Relaxed crystal structures

SrBi3 (C2/m), relaxed in r2SCAN:
{"group": "C2/m", "cell": {"a": 10.74, "b": 8.626, "c": 6.609, "beta": 111.74}, "sites": [["Sr", "4i", 0.1637, 0, 0.3014], ["Bi", "4i", 0.5299, 0, 0.2411], ["Bi", "8j", 0.1376, 0.2081, 0.7796]]}

SrPo3 (C2/m), relaxed in r2SCAN:
{"group": "C2/m", "cell": {"a": 10.915, "b": 4.616, "c": 7.079, "beta": 108.09}, "sites": [["Sr", "2b", 0, 0.5, 0], ["Po", "2d", 0, 0.5, 0.5], ["Po", "4i", 0.838, 0, 0.2031]]}

SrBr3 (R-3c), relaxed in r2SCAN:
{"group": "R-3c", "cell": {"a": 7.756, "c": 14.32}, "sites": [["Sr", "6a", 0, 0, 0.25], ["Br", "18e", 0.3981, 0, 0.25]]}

LaBr3 (R-3), no spin, relaxed in r2SCAN:
{"group": "R-3", "cell": {"a": 7.749, "c": 20.047}, "sites": [["La", "6c", 0, 0, 0.333], ["Br", "18f", 0.3691, -0.0004, 0.0824]]}

SrPo3 (I4/mmm), relaxed in r2SCAN:
{"group": "I4/mmm", "cell": {"a": 4.782, "c": 13.939}, "sites": [["Sr", "2a", 0, 0, 0], ["Po", "2b", 0, 0, 0.5], ["Po", "4e", 0, 0, 0.2539]]}

SrSb3 (C2/m), relaxed in r2SCAN:
{"group": "C2/m", "cell": {"a": 13.089, "b": 8.753, "c": 5.177, "beta": 112.61}, "sites": [["Sr", "4i", 0.681, 0, 0.2941], ["Sb", "4i", 0.1141, 0, 0.0499], ["Sb", "8j", 0.106, 0.2614, 0.7216]]}

SrBi3 (C2/m), relaxed in r2SCAN:
{"group": "C2/m", "cell": {"a": 13.008, "b": 8.818, "c": 5.566, "beta": 111.45}, "sites": [["Sr", "4i", 0.6739, 0, 0.2841], ["Bi", "4i", 0.1239, 0, 0.0634], ["Bi", "8j", 0.1116, 0.2745, 0.7276]]}

SrSn3 (R-3m), relaxed in r2SCAN:
{"group": "R-3m", "cell": {"a": 4.58, "c": 44.813}, "sites": [["Sr", "6c", 0, 0, 0.061], ["Sn", "6c", 0, 0, 0.347], ["Sn", "6c", 0, 0, 0.2237], ["Sn", "6c", 0, 0, 0.4681]]}

SrPb3 (R-3m), relaxed in r2SCAN:
{"group": "R-3m", "cell": {"a": 4.814, "c": 44.489}, "sites": [["Sr", "6c", 0, 0, 0.0592], ["Pb", "6c", 0, 0, 0.3484], ["Pb", "6c", 0, 0, 0.2294], ["Pb", "6c", 0, 0, 0.4654]]}
